Relaxed surfaces of MgTiPt6 (Fm-3m)

Miller indices refer to the conventional cell with roughly a = 7.8 Å. A slab's termination, or an adsorbate's site, needn't be the most stable one. Unless it was free, the lattice is the bulk crystal's, which may come from another functional.

A (111) slab (2 Mg, 12 Pt and 2 Ti atoms), relaxed in RPBE with the first 8 atoms held:
16
Lattice="5.6205 0 0 -2.8102 4.8675 0 0 0 21.5836" pbc="T T F"
Mg 2.81 1.622 5.944
Pt 0 1.661 6.161
Pt -1.371 4.037 6.161
Pt 1.371 4.037 6.161
Pt 1.405 0.811 8.395
Pt 4.215 0.811 8.395
Ti 0 3.245 8.395
Pt 2.81 3.245 8.395
Mg 0 0 10.719
Pt -1.404 2.434 10.686
Pt 1.404 2.434 10.686
Pt 0 4.866 10.686
Ti 2.81 1.622 12.867
Pt 0 1.596 12.983
Pt -1.428 4.069 12.983
Pt 1.428 4.069 12.983

A (111) slab (2 Mg, 12 Pt and 2 Ti atoms), relaxed in RPBE with the first 8 atoms held:
16
Lattice="5.6205 0 0 -2.8102 4.8675 0 0 0 21.5836" pbc="T T F"
Pt 0 1.594 6.106
Pt -1.429 4.07 6.106
Pt 1.429 4.07 6.106
Ti 2.81 1.622 6.213
Mg 0 0 8.395
Pt 2.81 0 8.395
Pt -1.405 2.434 8.395
Pt 1.405 2.434 8.395
Pt 1.41 0.814 10.672
Pt 4.21 0.814 10.672
Pt 2.81 3.239 10.672
Ti 0 3.245 10.843
Pt 0 1.65 12.954
Pt -1.381 4.042 12.954
Pt 1.381 4.042 12.954
Mg 2.81 1.622 13.135

A (111) slab with H added as an adsorbate (1 H, 6 Mg, 36 Pt and 6 Ti atoms), relaxed in RPBE with the first 24 atoms held:
49
Lattice="0 9.7349 0 -8.4307 4.8675 0 0 0 21.5836" pbc="T T F"
Mg -2.81 1.622 5.944
Mg -5.62 6.49 5.944
Mg 0 6.49 5.944
Pt 0 1.661 6.161
Pt -6.992 4.037 6.161
Pt -4.249 4.037 6.161
Pt -1.371 4.037 6.161
Pt -2.81 6.529 6.161
Pt -7.059 8.904 6.161
Pt -4.182 8.904 6.161
Pt -1.439 8.904 6.161
Pt -5.62 11.396 6.161
Pt -1.405 0.811 8.395
Ti -5.62 3.245 8.395
Pt -2.81 3.245 8.395
Ti 0 3.245 8.395
Pt -7.026 5.679 8.395
Pt -4.215 5.679 8.395
Pt -1.405 5.679 8.395
Pt -5.62 8.112 8.395
Ti -2.81 8.112 8.395
Pt 0 8.112 8.395
Pt -7.026 10.546 8.395
Pt -4.215 10.546 8.395
Pt -4.203 2.427 10.68
Pt -1.395 2.428 10.691
Mg -8.428 4.866 10.749
Pt -5.617 4.86 10.681
Mg -2.804 4.867 10.718
Pt -7.032 7.29 10.69
Pt -4.214 7.299 10.683
Pt -1.399 7.313 10.69
Pt -8.428 9.735 10.683
Mg -5.617 9.73 10.718
Pt -2.801 9.729 10.691
Pt -7.018 12.169 10.681
Ti -2.842 1.641 12.852
Ti -5.605 6.487 12.858
Ti -8.42 11.346 12.858
Pt -7.006 4.045 12.984
Pt -4.17 4.056 12.981
Pt -1.415 4.078 12.98
Pt -8.383 6.479 13.032
Pt -2.81 6.461 12.977
Pt -7.001 8.938 12.977
Pt -4.239 8.921 12.98
Pt -1.372 8.887 13.032
Pt -5.598 11.319 12.981
H -1.017 0.587 14.05

A (111) slab with H added as an adsorbate (1 H, 6 Mg, 36 Pt and 6 Ti atoms), relaxed in RPBE with the first 24 atoms held:
49
Lattice="0 9.7349 0 -8.4307 4.8675 0 0 0 21.5836" pbc="T T F"
Pt 0 1.594 6.106
Pt -7.05 4.07 6.106
Pt -4.191 4.07 6.106
Pt -1.429 4.07 6.106
Pt -2.81 6.462 6.106
Pt -7.001 8.938 6.106
Pt -4.24 8.938 6.106
Pt -1.381 8.938 6.106
Pt -5.62 11.329 6.106
Ti -2.81 1.622 6.213
Ti -5.62 6.49 6.213
Ti 0 6.49 6.213
Mg 0 0 8.395
Pt -4.215 2.434 8.395
Pt -1.405 2.434 8.395
Pt -5.62 4.867 8.395
Mg -2.81 4.867 8.395
Pt 0 4.867 8.395
Pt -7.026 7.301 8.395
Pt -4.215 7.301 8.395
Pt -1.405 7.301 8.395
Mg -5.62 9.735 8.395
Pt -2.81 9.735 8.395
Pt -7.026 12.169 8.395
Pt -1.418 0.819 10.663
Pt -2.817 3.247 10.663
Pt -7.028 5.686 10.663
Pt -4.229 5.667 10.686
Pt -1.398 5.682 10.664
Pt -5.62 8.105 10.664
Pt -0.008 8.111 10.663
Pt -7.022 10.564 10.686
Pt -4.22 10.551 10.663
Ti 0 3.248 10.827
Ti -2.813 8.111 10.827
Ti -5.618 3.244 10.854
Pt -0.006 1.657 12.946
Pt -1.367 4.05 12.944
Pt -7.027 4.057 12.939
Pt -2.809 6.516 12.943
Pt -7.047 8.909 12.943
Pt -4.191 8.894 12.944
Pt -1.438 8.912 12.946
Pt -4.24 4.055 13.001
Pt -5.631 11.379 13.001
Mg -2.807 1.621 13.086
Mg -5.626 6.492 13.119
Mg -0.004 6.494 13.119
H -4.78 2.759 14.116

A (111) slab with H added as an adsorbate (1 H, 6 Mg, 36 Pt and 6 Ti atoms), relaxed in RPBE with the first 24 atoms held:
49
Lattice="0 9.7349 0 -8.4307 4.8675 0 0 0 21.5836" pbc="T T F"
Mg -2.81 1.622 5.944
Mg -5.62 6.49 5.944
Mg 0 6.49 5.944
Pt 0 1.661 6.161
Pt -6.992 4.037 6.161
Pt -4.249 4.037 6.161
Pt -1.371 4.037 6.161
Pt -2.81 6.529 6.161
Pt -7.059 8.904 6.161
Pt -4.182 8.904 6.161
Pt -1.439 8.904 6.161
Pt -5.62 11.396 6.161
Pt -1.405 0.811 8.395
Ti -5.62 3.245 8.395
Pt -2.81 3.245 8.395
Ti 0 3.245 8.395
Pt -7.026 5.679 8.395
Pt -4.215 5.679 8.395
Pt -1.405 5.679 8.395
Pt -5.62 8.112 8.395
Ti -2.81 8.112 8.395
Pt 0 8.112 8.395
Pt -7.026 10.546 8.395
Pt -4.215 10.546 8.395
Pt -4.211 2.431 10.678
Pt -1.397 2.43 10.686
Pt -5.628 4.862 10.686
Mg -2.81 4.867 10.714
Pt 0 4.873 10.678
Pt -7.034 7.297 10.686
Pt -4.22 7.299 10.678
Pt -1.406 7.311 10.686
Mg -5.62 9.735 10.714
Pt -2.802 9.73 10.686
Pt -7.025 12.178 10.686
Mg 0 0 10.763
Ti -2.836 1.637 12.847
Ti -5.595 6.505 12.847
Ti 0 6.46 12.847
Pt 0 1.635 13.034
Pt -7.015 4.05 13.034
Pt -4.186 4.062 12.972
Pt -1.425 4.079 12.972
Pt -2.82 6.461 12.972
Pt -7.006 8.947 12.972
Pt -4.245 8.929 12.972
Pt -1.416 8.918 13.034
Pt -5.61 11.329 12.972
H 0 0 13.962

A (111) slab with H added as an adsorbate (1 H, 6 Mg, 36 Pt and 6 Ti atoms), relaxed in RPBE with the first 24 atoms held:
49
Lattice="0 9.7349 0 -8.4307 4.8675 0 0 0 21.5836" pbc="T T F"
Mg -2.81 1.622 5.944
Mg -5.62 6.49 5.944
Mg 0 6.49 5.944
Pt 0 1.661 6.161
Pt -6.992 4.037 6.161
Pt -4.249 4.037 6.161
Pt -1.371 4.037 6.161
Pt -2.81 6.529 6.161
Pt -7.059 8.904 6.161
Pt -4.182 8.904 6.161
Pt -1.439 8.904 6.161
Pt -5.62 11.396 6.161
Pt -1.405 0.811 8.395
Ti -5.62 3.245 8.395
Pt -2.81 3.245 8.395
Ti 0 3.245 8.395
Pt -7.026 5.679 8.395
Pt -4.215 5.679 8.395
Pt -1.405 5.679 8.395
Pt -5.62 8.112 8.395
Ti -2.81 8.112 8.395
Pt 0 8.112 8.395
Pt -7.026 10.546 8.395
Pt -4.215 10.546 8.395
Mg -0.007 0.008 10.717
Pt -4.228 2.443 10.684
Pt -1.424 2.462 10.703
Pt -5.629 4.865 10.68
Mg -2.821 4.874 10.735
Pt -0.034 4.869 10.703
Pt -7.041 7.31 10.686
Pt -4.218 7.31 10.68
Pt -1.419 7.308 10.684
Mg -5.631 9.737 10.717
Pt -2.81 9.754 10.687
Pt -7.042 12.159 10.687
Ti -5.633 6.497 12.853
Ti -2.807 11.344 12.858
Ti -8.418 11.362 12.858
Pt -4.233 4.094 12.982
Pt -8.427 6.461 12.98
Pt -2.851 6.487 12.982
Pt -6.999 8.935 12.98
Pt -1.387 8.94 12.98
Pt -4.234 8.958 12.978
Pt -5.625 11.334 12.98
Pt -7.065 13.79 12.978
Pt -1.425 4.068 13.087
H -1.869 4.324 14.584

A (111) slab with OH added as an adsorbate (1 H, 6 Mg, 1 O, 36 Pt and 6 Ti atoms), relaxed in RPBE with the first 24 atoms held:
50
Lattice="0 9.7349 0 -8.4307 4.8675 0 0 0 21.5836" pbc="T T F"
Mg -2.81 1.622 5.944
Mg -5.62 6.49 5.944
Mg 0 6.49 5.944
Pt 0 1.661 6.161
Pt -6.992 4.037 6.161
Pt -4.249 4.037 6.161
Pt -1.371 4.037 6.161
Pt -2.81 6.529 6.161
Pt -7.059 8.904 6.161
Pt -4.182 8.904 6.161
Pt -1.439 8.904 6.161
Pt -5.62 11.396 6.161
Pt -1.405 0.811 8.395
Ti -5.62 3.245 8.395
Pt -2.81 3.245 8.395
Ti 0 3.245 8.395
Pt -7.026 5.679 8.395
Pt -4.215 5.679 8.395
Pt -1.405 5.679 8.395
Pt -5.62 8.112 8.395
Ti -2.81 8.112 8.395
Pt 0 8.112 8.395
Pt -7.026 10.546 8.395
Pt -4.215 10.546 8.395
Mg 0 0.001 10.704
Pt -4.217 2.438 10.677
Pt -1.398 2.434 10.674
Pt -5.62 4.872 10.672
Mg -2.811 4.868 10.705
Pt -7.012 7.293 10.69
Pt -4.222 7.297 10.677
Pt -1.411 7.301 10.675
Pt -8.428 9.728 10.674
Mg -5.62 9.734 10.703
Pt -2.814 9.731 10.676
Pt -7.025 12.172 10.677
Ti -0.001 6.489 12.863
Ti -2.812 11.357 12.863
Pt -0.027 1.597 12.957
Pt -4.188 4.062 12.955
Pt -1.425 4.067 12.964
Pt -2.793 6.466 12.956
Pt -1.391 8.932 12.964
Pt -7.014 8.962 12.956
Pt -4.229 8.96 12.956
Pt -5.619 11.343 12.965
Pt -7.062 13.787 12.955
Ti -5.62 6.492 13.277
O -5.668 6.551 15.075
H -6.084 7.107 15.751

A (111) slab (6 Mg, 36 Pt and 6 Ti atoms), relaxed in RPBE with the first 24 atoms held:
48
Lattice="0 9.7349 0 -8.4307 4.8675 0 0 0 21.5836" pbc="T T F"
Mg -2.81 1.622 5.944
Mg -5.62 6.49 5.944
Mg 0 6.49 5.944
Pt 0 1.661 6.161
Pt -6.992 4.037 6.161
Pt -4.249 4.037 6.161
Pt -1.371 4.037 6.161
Pt -2.81 6.529 6.161
Pt -7.059 8.904 6.161
Pt -4.182 8.904 6.161
Pt -1.439 8.904 6.161
Pt -5.62 11.396 6.161
Pt -1.405 0.811 8.395
Ti -5.62 3.245 8.395
Pt -2.81 3.245 8.395
Ti 0 3.245 8.395
Pt -7.026 5.679 8.395
Pt -4.215 5.679 8.395
Pt -1.405 5.679 8.395
Pt -5.62 8.112 8.395
Ti -2.81 8.112 8.395
Pt 0 8.112 8.395
Pt -7.026 10.546 8.395
Pt -4.215 10.546 8.395
Mg 0 0 10.719
Pt -4.217 2.434 10.684
Pt -1.404 2.435 10.684
Pt -5.621 4.867 10.684
Mg -2.811 4.868 10.719
Pt 0 4.866 10.684
Pt -7.026 7.302 10.684
Pt -4.215 7.302 10.684
Pt -1.406 7.302 10.684
Mg -5.621 9.734 10.719
Pt -2.81 9.734 10.684
Pt -7.024 12.169 10.684
Ti -2.81 1.623 12.863
Ti -5.621 6.49 12.864
Ti 0 6.49 12.863
Pt 0 1.598 12.98
Pt -7.048 4.069 12.98
Pt -4.194 4.07 12.98
Pt -1.428 4.069 12.98
Pt -2.81 6.465 12.98
Pt -7.004 8.937 12.98
Pt -4.238 8.936 12.98
Pt -1.383 8.937 12.98
Pt -5.62 11.332 12.98
